Relaxed structures: P-3m1 ZrTe2(0001) on P6/mmm YbSi2(11-21)

7 cells of ZrTe2(0001) on 3 of YbSi2(11-21), with [1-100] along [1-100]; the film is strained by +0.2% and −0.2% in the plane and +0.0% along its normal. The learned potential PET-MAD placed the film on the substrate, for up to three pairs of terminations. DFT then relaxed up to 6 Å on each side of the interface, with the rest of the substrate held and the rest of the film rigid, and the same atoms of each slab alone.

The interface (42 Si, 28 Te, 21 Yb and 14 Zr atoms), relaxed in r2SCAN+rVV10:
105
Lattice="-4.1364 5.5494 0 -9.0995 -11.0989 0 0 0 38.4" pbc="T T F"
Si -7.785 -7.226 6.876
Si -9.162 -5.391 6.872
Si -6.131 -1.677 6.876
Si -7.508 0.158 6.872
Si -1.717 0.158 6.872
Si -4.476 3.873 6.876
Yb -10.772 -8.027 7.567
Yb -9.117 -2.478 7.567
Yb -3.326 -2.478 7.567
Si -7.918 -8.749 8.615
Si -10.649 -5.083 8.62
Si -4.858 -5.083 8.62
Si -6.264 -3.2 8.615
Si -3.204 0.467 8.62
Si -4.609 2.35 8.615
Yb -7.754 -5.776 9.647
Yb -6.099 -0.227 9.647
Yb -0.309 -0.227 9.647
Si -9.239 -8.34 10.495
Si -10.635 -6.472 10.496
Si -7.584 -2.791 10.495
Si -8.98 -0.923 10.496
Si -3.189 -0.923 10.496
Si -5.93 2.759 10.495
Yb -10.493 -3.504 11.42
Yb -4.703 -3.504 11.42
Yb -3.048 2.046 11.42
Si -9.237 -9.763 12.329
Si -11.995 -6.063 12.329
Si -6.204 -6.063 12.329
Si -7.583 -4.213 12.329
Si -4.55 -0.514 12.329
Si -5.929 1.336 12.329
Yb -9.1 -6.783 13.231
Yb -7.445 -1.233 13.231
Yb -1.654 -1.233 13.231
Si -6.235 -7.516 14.114
Si -8.992 -3.836 14.109
Si -3.198 -3.845 14.125
Si -4.585 -1.974 14.113
Si -1.543 1.727 14.109
Si -2.953 3.576 14.117
Yb -6.105 -4.562 14.996
Yb -11.914 -4.541 14.99
Yb -4.454 0.988 15.001
Si -7.652 -7.144 15.913
Si -9.058 -5.278 15.926
Si -5.985 -1.621 15.933
Si -1.607 0.265 15.906
Si -7.362 0.27 15.963
Si -4.329 3.949 15.966
Yb -10.581 -7.881 16.772
Yb -8.924 -2.333 16.771
Yb -3.131 -2.339 16.787
Si -10.494 -4.959 17.731
Si -7.716 -8.55 17.765
Si -4.653 -5 17.78
Si -6.063 -3.08 17.756
Si -2.983 0.616 17.761
Si -4.458 2.486 17.778
Yb -7.583 -5.585 18.601
Yb -0.104 0.044 18.603
Yb -5.811 -0.134 18.692
Te -9.27 -8.862 21.053
Te -6.002 -6.482 21.106
Te -9.672 -4.863 21.087
Te -6.53 -2.47 21.1
Te -3.372 -0.108 21.084
Te -7.028 1.516 21.081
Te -3.799 3.804 21.103
Zr -8.328 -6.749 22.864
Zr -11.983 -5.147 22.858
Zr -5.157 -4.304 22.906
Zr -8.791 -2.764 22.925
Zr -1.981 -1.929 22.897
Zr -5.651 -0.347 22.907
Zr -2.439 1.983 22.91
Te -10.616 -6.99 24.63
Te -7.435 -4.634 24.646
Te -11.1 -3.037 24.638
Te -1.031 0.157 24.64
Te -4.251 -2.205 24.659
Te -7.927 -0.623 24.662
Te -4.733 1.761 24.65
Te -9.252 -8.829 27.842
Te -6.061 -6.45 27.842
Te -9.725 -4.865 27.842
Te -6.534 -2.486 27.842
Te -3.343 -0.108 27.842
Te -7.007 1.477 27.842
Te -3.816 3.856 27.842
Zr -8.345 -6.72 29.605
Zr -12.009 -5.134 29.605
Zr -5.155 -4.341 29.605
Zr -8.818 -2.756 29.605
Zr -1.964 -1.963 29.605
Zr -5.628 -0.377 29.605
Zr -2.437 2.001 29.605
Te -10.63 -6.974 31.372
Te -7.439 -4.596 31.372
Te -11.103 -3.01 31.372
Te -4.248 -2.217 31.372
Te -7.912 -0.632 31.372
Te -1.058 0.161 31.372
Te -4.721 1.747 31.372

The strained slab of P-3m1 ZrTe2(0001) alone (28 Te and 14 Zr atoms), relaxed in r2SCAN+rVV10:
42
Lattice="-4.1364 5.5494 0 -9.0995 -11.0989 0 0 0 24" pbc="T T F"
Te -9.242 -8.852 6.854
Te -6.051 -6.473 6.854
Te -9.715 -4.888 6.854
Te -6.524 -2.509 6.854
Te -3.333 -0.131 6.854
Te -6.997 1.454 6.854
Te -3.806 3.833 6.854
Zr -8.336 -6.738 8.621
Zr -12 -5.153 8.621
Zr -5.146 -4.36 8.621
Zr -8.809 -2.775 8.621
Zr -1.955 -1.982 8.621
Zr -5.618 -0.396 8.621
Zr -2.428 1.982 8.621
Te -10.621 -6.992 10.38
Te -7.43 -4.614 10.38
Te -11.094 -3.028 10.38
Te -4.24 -2.235 10.38
Te -7.903 -0.65 10.38
Te -1.049 0.143 10.38
Te -4.712 1.728 10.38
Te -9.241 -8.846 13.617
Te -6.05 -6.468 13.617
Te -9.713 -4.882 13.617
Te -6.523 -2.504 13.617
Te -3.332 -0.125 13.617
Te -6.995 1.46 13.617
Te -3.805 3.839 13.617
Zr -8.334 -6.737 15.38
Zr -11.998 -5.151 15.38
Zr -5.144 -4.359 15.38
Zr -8.807 -2.773 15.38
Zr -1.953 -1.98 15.38
Zr -5.616 -0.395 15.38
Zr -2.426 1.984 15.38
Te -10.619 -6.991 17.146
Te -7.428 -4.613 17.146
Te -11.092 -3.027 17.146
Te -4.237 -2.235 17.146
Te -7.901 -0.649 17.146
Te -1.046 0.144 17.146
Te -4.71 1.729 17.146

The interface (42 Si, 28 Te, 21 Yb and 14 Zr atoms), relaxed in r2SCAN+rVV10:
105
Lattice="-4.1364 5.5494 0 -9.0995 -11.0989 0 0 0 38.4" pbc="T T F"
Yb -12.208 -4.782 6.877
Yb -6.417 -4.782 6.877
Yb -4.762 0.768 6.877
Si -7.894 -7.367 7.472
Si -9.314 -5.455 7.478
Si -6.239 -1.818 7.472
Si -7.66 0.095 7.478
Si -1.869 0.095 7.478
Si -4.585 3.732 7.472
Yb -10.757 -8.019 8.464
Yb -9.102 -2.47 8.464
Yb -3.312 -2.47 8.464
Si -7.825 -8.698 9.417
Si -10.573 -5.021 9.418
Si -4.782 -5.021 9.418
Si -6.17 -3.149 9.417
Si -3.127 0.529 9.418
Si -4.516 2.4 9.417
Yb -7.741 -5.771 10.303
Yb -6.087 -0.221 10.303
Yb -0.296 -0.221 10.303
Si -9.249 -8.339 11.212
Si -10.63 -6.483 11.216
Si -7.595 -2.79 11.212
Si -8.976 -0.934 11.216
Si -3.185 -0.934 11.216
Si -5.94 2.76 11.212
Yb -10.478 -3.494 12.137
Yb -4.688 -3.494 12.137
Yb -3.033 2.056 12.137
Si -9.237 -9.763 13.039
Si -11.995 -6.063 13.039
Si -6.204 -6.063 13.039
Si -7.583 -4.213 13.039
Si -4.55 -0.514 13.039
Si -5.929 1.336 13.039
Yb -9.132 -6.806 13.903
Yb -7.475 -1.258 13.896
Yb -1.684 -1.258 13.898
Si -6.258 -7.542 14.812
Si -8.995 -3.86 14.834
Si -3.205 -3.857 14.833
Si -4.612 -1.992 14.806
Si -1.538 1.707 14.838
Si -2.958 3.563 14.831
Yb -11.902 -4.569 15.634
Yb -6.114 -4.559 15.594
Yb -4.453 0.973 15.598
Si -7.58 -7.138 16.679
Si -8.958 -5.238 16.72
Si -5.921 -1.57 16.68
Si -7.352 0.292 16.706
Si -1.563 0.285 16.684
Si -4.268 3.962 16.718
Yb -3.158 -2.347 17.596
Yb -10.579 -7.949 17.734
Yb -8.912 -2.354 17.669
Si -10.606 -5.031 18.345
Si -6.189 -3.197 18.275
Si -3.166 0.504 18.349
Si -4.604 2.294 18.293
Si -7.774 -8.674 18.389
Si -4.829 -5.046 18.364
Te -10.58 -8.712 21.156
Te -7.4 -6.379 21.189
Te -4.173 -4.016 21.223
Te -7.91 -2.401 21.174
Te -4.688 -0.033 21.201
Te -5.145 3.953 21.184
Te -11.046 -4.786 21.311
Zr -9.226 -10.594 22.984
Zr -9.656 -6.633 23.027
Zr -6.491 -4.256 22.961
Zr -10.17 -2.645 23.027
Zr -3.284 -1.867 22.965
Zr -6.963 -0.314 22.995
Zr -3.787 2.093 22.975
Te -11.98 -6.9 24.741
Te -5.575 -2.147 24.733
Te -2.406 0.251 24.74
Te -6.058 1.827 24.736
Te -8.32 -8.491 24.779
Te -5.113 -6.082 24.76
Te -8.755 -4.5 24.755
Te -10.589 -8.745 27.948
Te -7.398 -6.367 27.948
Te -11.061 -4.781 27.948
Te -4.207 -3.988 27.948
Te -7.871 -2.403 27.948
Te -4.68 -0.024 27.948
Te -5.153 3.94 27.948
Zr -9.209 -10.6 29.711
Zr -9.682 -6.636 29.711
Zr -6.491 -4.258 29.711
Zr -10.155 -2.672 29.711
Zr -3.301 -1.879 29.711
Zr -6.964 -0.294 29.711
Zr -3.773 2.085 29.711
Te -8.303 -8.476 31.478
Te -11.967 -6.89 31.478
Te -5.112 -6.097 31.478
Te -8.776 -4.512 31.478
Te -5.585 -2.134 31.478
Te -2.394 0.245 31.478
Te -6.058 1.83 31.478
